Relaxed structures from a DFT study of Ru(PF2)2 adsorbed on Ru(0001)

They can include metastable forms and reference structures, such as a clean host or a free molecule. Learned potentials proposed many of the starting structures, and made any amorphous part.

A slab (F4P2Ru65), relaxed in rev-vdW-DF2 with the first 32 atoms held:
71
Lattice="10.8425 0 0 -5.4212 9.3898 0 0 0 22.5" pbc="T T F"
Ru 0 1.565 6
Ru 2.711 1.565 6
Ru 5.421 1.565 6
Ru 8.132 1.565 6
Ru -1.355 3.912 6
Ru 1.355 3.912 6
Ru 4.066 3.912 6
Ru 6.777 3.912 6
Ru -2.711 6.26 6
Ru 0 6.26 6
Ru 2.711 6.26 6
Ru 5.421 6.26 6
Ru -4.066 8.607 6
Ru -1.355 8.607 6
Ru 1.355 8.607 6
Ru 4.066 8.607 6
Ru 1.355 0.783 8.138
Ru 4.066 0.783 8.138
Ru 6.777 0.783 8.138
Ru 9.487 0.783 8.138
Ru 0 3.13 8.138
Ru 2.711 3.13 8.138
Ru 5.421 3.13 8.138
Ru 8.132 3.13 8.138
Ru -1.355 5.477 8.138
Ru 1.355 5.477 8.138
Ru 4.066 5.477 8.138
Ru 6.777 5.477 8.138
Ru -2.711 7.825 8.138
Ru 0 7.825 8.138
Ru 2.711 7.825 8.138
Ru 5.421 7.825 8.138
Ru -1.361 3.904 10.249
Ru 0.008 6.255 10.212
Ru 1.36 8.617 10.249
Ru 0.006 1.55 10.254
Ru 2.711 1.563 10.279
Ru 5.426 1.565 10.275
Ru 8.141 1.559 10.274
Ru 1.365 3.909 10.271
Ru 4.071 3.91 10.282
Ru 6.779 3.909 10.275
Ru -2.709 6.255 10.273
Ru 2.718 6.253 10.271
Ru 5.423 6.26 10.279
Ru -4.059 8.603 10.284
Ru -1.351 8.609 10.273
Ru 4.082 8.61 10.254
Ru 1.358 0.78 12.335
Ru 4.058 0.791 12.335
Ru 6.774 0.794 12.331
Ru 9.481 0.786 12.331
Ru 2.739 3.116 12.339
Ru 5.421 3.13 12.334
Ru 8.121 3.126 12.331
Ru -1.364 5.494 12.329
Ru 4.092 5.46 12.339
Ru 6.765 5.48 12.335
Ru -0.018 7.825 12.329
Ru 5.425 7.824 12.335
Ru 0 3.122 12.383
Ru 1.322 5.497 12.375
Ru -2.702 7.82 12.352
Ru 2.717 7.829 12.382
P 0.07 4.178 14.395
P 1.834 7.248 14.395
Ru -0.279 6.421 14.484
F 1.302 3.769 15.352
F 2.804 6.391 15.357
F -1.067 3.745 15.48
F 1.638 8.453 15.474

A slab (F4P2Ru65), relaxed in rev-vdW-DF2 with the first 32 atoms held:
71
Lattice="10.8425 0 0 -5.4212 9.3898 0 0 0 22.5" pbc="T T F"
Ru 0 1.565 6
Ru 2.711 1.565 6
Ru 5.421 1.565 6
Ru 8.132 1.565 6
Ru -1.355 3.912 6
Ru 1.355 3.912 6
Ru 4.066 3.912 6
Ru 6.777 3.912 6
Ru -2.711 6.26 6
Ru 0 6.26 6
Ru 2.711 6.26 6
Ru 5.421 6.26 6
Ru -4.066 8.607 6
Ru -1.355 8.607 6
Ru 1.355 8.607 6
Ru 4.066 8.607 6
Ru 1.355 0.783 8.138
Ru 4.066 0.783 8.138
Ru 6.777 0.783 8.138
Ru 9.487 0.783 8.138
Ru 0 3.13 8.138
Ru 2.711 3.13 8.138
Ru 5.421 3.13 8.138
Ru 8.132 3.13 8.138
Ru -1.355 5.477 8.138
Ru 1.355 5.477 8.138
Ru 4.066 5.477 8.138
Ru 6.777 5.477 8.138
Ru -2.711 7.825 8.138
Ru 0 7.825 8.138
Ru 2.711 7.825 8.138
Ru 5.421 7.825 8.138
Ru 0.016 1.566 10.271
Ru 2.718 1.564 10.273
Ru 5.434 1.562 10.275
Ru 8.138 1.557 10.282
Ru -1.353 3.901 10.252
Ru 1.364 3.911 10.272
Ru 4.079 3.913 10.267
Ru 6.784 3.911 10.256
Ru -0.005 6.246 10.265
Ru -2.682 6.268 10.252
Ru 2.722 6.261 10.275
Ru 5.429 6.26 10.257
Ru -4.066 8.604 10.252
Ru -1.364 8.606 10.263
Ru 1.368 8.608 10.266
Ru 4.07 8.607 10.281
Ru 1.374 0.76 12.331
Ru 4.062 0.815 12.333
Ru 6.798 0.803 12.334
Ru 9.505 0.792 12.328
Ru 2.722 3.136 12.327
Ru 5.419 3.112 12.33
Ru 8.141 3.104 12.324
Ru -0.007 3.153 12.329
Ru 1.38 5.46 12.331
Ru 4.056 5.48 12.329
Ru 2.739 7.823 12.33
Ru 5.407 7.838 12.325
Ru -1.25 5.391 12.386
Ru 6.734 5.448 12.43
Ru 0.054 7.856 12.441
Ru -2.731 7.956 12.388
Ru -2.119 6.597 14.286
P 6.776 5.469 14.646
P -0.141 7.742 14.657
F 6.844 4.134 15.519
F 5.646 6.177 15.525
F -0.235 9.066 15.549
F 0.97 7.019 15.551

A slab (F4P2Ru65), relaxed in rev-vdW-DF2 with the first 32 atoms held:
71
Lattice="10.8425 0 0 -5.4212 9.3898 0 0 0 22.5" pbc="T T F"
Ru 0 1.565 6
Ru 2.711 1.565 6
Ru 5.421 1.565 6
Ru 8.132 1.565 6
Ru -1.355 3.912 6
Ru 1.355 3.912 6
Ru 4.066 3.912 6
Ru 6.777 3.912 6
Ru -2.711 6.26 6
Ru 0 6.26 6
Ru 2.711 6.26 6
Ru 5.421 6.26 6
Ru -4.066 8.607 6
Ru -1.355 8.607 6
Ru 1.355 8.607 6
Ru 4.066 8.607 6
Ru 1.355 0.783 8.138
Ru 4.066 0.783 8.138
Ru 6.777 0.783 8.138
Ru 9.487 0.783 8.138
Ru 0 3.13 8.138
Ru 2.711 3.13 8.138
Ru 5.421 3.13 8.138
Ru 8.132 3.13 8.138
Ru -1.355 5.477 8.138
Ru 1.355 5.477 8.138
Ru 4.066 5.477 8.138
Ru 6.777 5.477 8.138
Ru -2.711 7.825 8.138
Ru 0 7.825 8.138
Ru 2.711 7.825 8.138
Ru 5.421 7.825 8.138
Ru 4.083 3.913 10.246
Ru -4.077 8.603 10.246
Ru 0.011 1.556 10.268
Ru 2.71 1.558 10.264
Ru 5.429 1.565 10.271
Ru 8.134 1.561 10.274
Ru -1.361 3.913 10.256
Ru 1.363 3.909 10.268
Ru 6.786 3.911 10.277
Ru -2.702 6.254 10.262
Ru 0 6.254 10.251
Ru 2.729 6.252 10.257
Ru 5.429 6.26 10.278
Ru -1.341 8.602 10.272
Ru 1.362 8.604 10.266
Ru 4.075 8.607 10.274
Ru 1.356 0.744 12.332
Ru 4.09 0.804 12.329
Ru 6.766 0.761 12.327
Ru 9.478 0.771 12.328
Ru 5.428 3.126 12.326
Ru 8.123 3.121 12.336
Ru 1.393 5.514 12.343
Ru 4.044 5.483 12.322
Ru 6.789 5.46 12.332
Ru 2.738 7.829 12.326
Ru 5.413 7.809 12.327
Ru -0.037 3.079 12.4
Ru 2.756 3.118 12.411
Ru -1.425 5.404 12.43
Ru 0.033 7.841 12.388
Ru -2.712 7.853 12.373
P 1.355 3.019 14.163
Ru -0.023 6.007 14.339
P -1.651 7.567 14.352
F -1.296 8.888 15.217
F 1.13 4.313 15.299
F 1.41 1.968 15.371
F -2.532 6.907 15.554

A slab (F4P2Ru65), relaxed in rev-vdW-DF2 with the first 32 atoms held:
71
Lattice="10.8425 0 0 -5.4212 9.3898 0 0 0 22.5" pbc="T T F"
Ru 0 1.565 6
Ru 2.711 1.565 6
Ru 5.421 1.565 6
Ru 8.132 1.565 6
Ru -1.355 3.912 6
Ru 1.355 3.912 6
Ru 4.066 3.912 6
Ru 6.777 3.912 6
Ru -2.711 6.26 6
Ru 0 6.26 6
Ru 2.711 6.26 6
Ru 5.421 6.26 6
Ru -4.066 8.607 6
Ru -1.355 8.607 6
Ru 1.355 8.607 6
Ru 4.066 8.607 6
Ru 1.355 0.783 8.138
Ru 4.066 0.783 8.138
Ru 6.777 0.783 8.138
Ru 9.487 0.783 8.138
Ru 0 3.13 8.138
Ru 2.711 3.13 8.138
Ru 5.421 3.13 8.138
Ru 8.132 3.13 8.138
Ru -1.355 5.477 8.138
Ru 1.355 5.477 8.138
Ru 4.066 5.477 8.138
Ru 6.777 5.477 8.138
Ru -2.711 7.825 8.138
Ru 0 7.825 8.138
Ru 2.711 7.825 8.138
Ru 5.421 7.825 8.138
Ru 1.363 3.891 10.24
Ru 4.075 3.899 10.248
Ru -0.001 1.551 10.275
Ru 2.717 1.563 10.268
Ru 5.425 1.564 10.272
Ru 8.139 1.563 10.279
Ru -1.35 3.918 10.265
Ru 6.783 3.911 10.265
Ru -2.699 6.253 10.269
Ru 0.032 6.268 10.256
Ru 2.719 6.251 10.272
Ru 5.426 6.256 10.277
Ru -4.061 8.61 10.276
Ru -1.36 8.603 10.253
Ru 1.348 8.616 10.258
Ru 4.072 8.603 10.27
Ru 1.365 0.797 12.325
Ru 4.078 0.766 12.329
Ru 6.783 0.808 12.341
Ru 9.485 0.79 12.334
Ru 0.006 3.092 12.318
Ru 2.696 3.138 12.323
Ru 5.437 3.132 12.329
Ru 8.132 3.124 12.332
Ru 1.433 5.366 12.348
Ru 6.782 5.473 12.329
Ru -2.732 7.836 12.324
Ru 5.456 7.844 12.334
Ru 4.093 5.446 12.422
Ru -1.382 5.469 12.444
Ru -0.024 7.986 12.367
Ru 2.71 7.868 12.457
Ru 0.526 6.509 14.208
P 3.534 6.717 14.21
P -1.373 5.461 14.673
F 4.572 7.315 15.281
F -1.392 4.109 15.528
F -2.494 6.207 15.535
F 2.512 6.213 15.472

A slab (F4P2Ru65), relaxed in rev-vdW-DF2 with the first 32 atoms held:
71
Lattice="10.8425 0 0 -5.4212 9.3898 0 0 0 22.5" pbc="T T F"
Ru 0 1.565 6
Ru 2.711 1.565 6
Ru 5.421 1.565 6
Ru 8.132 1.565 6
Ru -1.355 3.912 6
Ru 1.355 3.912 6
Ru 4.066 3.912 6
Ru 6.777 3.912 6
Ru -2.711 6.26 6
Ru 0 6.26 6
Ru 2.711 6.26 6
Ru 5.421 6.26 6
Ru -4.066 8.607 6
Ru -1.355 8.607 6
Ru 1.355 8.607 6
Ru 4.066 8.607 6
Ru 1.355 0.783 8.138
Ru 4.066 0.783 8.138
Ru 6.777 0.783 8.138
Ru 9.487 0.783 8.138
Ru 0 3.13 8.138
Ru 2.711 3.13 8.138
Ru 5.421 3.13 8.138
Ru 8.132 3.13 8.138
Ru -1.355 5.477 8.138
Ru 1.355 5.477 8.138
Ru 4.066 5.477 8.138
Ru 6.777 5.477 8.138
Ru -2.711 7.825 8.138
Ru 0 7.825 8.138
Ru 2.711 7.825 8.138
Ru 5.421 7.825 8.138
Ru -4.075 8.614 10.248
Ru -1.351 8.613 10.245
Ru 1.389 8.615 10.238
Ru 2.728 1.548 10.285
Ru -0.006 1.56 10.256
Ru 5.423 1.557 10.275
Ru 8.143 1.57 10.278
Ru -1.342 3.915 10.293
Ru 1.356 3.901 10.261
Ru 4.072 3.906 10.275
Ru 6.78 3.901 10.275
Ru -2.71 6.246 10.271
Ru 0.015 6.246 10.26
Ru 2.716 6.252 10.256
Ru 5.424 6.256 10.274
Ru 4.077 8.606 10.276
Ru 6.809 0.798 12.328
Ru 9.487 0.762 12.332
Ru 0.01 3.099 12.332
Ru 2.723 3.148 12.335
Ru 5.407 3.107 12.335
Ru 8.134 3.132 12.336
Ru 6.748 5.447 12.336
Ru 4.059 5.471 12.327
Ru 0.094 7.827 12.308
Ru 2.7 7.839 12.318
Ru 5.434 7.807 12.333
Ru 1.368 0.795 12.406
Ru 4.093 0.773 12.403
Ru -1.386 5.495 12.393
Ru 1.35 5.465 12.42
Ru -2.826 7.73 12.353
Ru -1.368 7.972 14.239
P 2.391 0.263 14.394
P 0.3 6.195 14.354
F 2.78 1.5 15.356
F -0.147 5.032 15.388
F 1.366 6.849 15.393
F -4.05 8.992 15.472
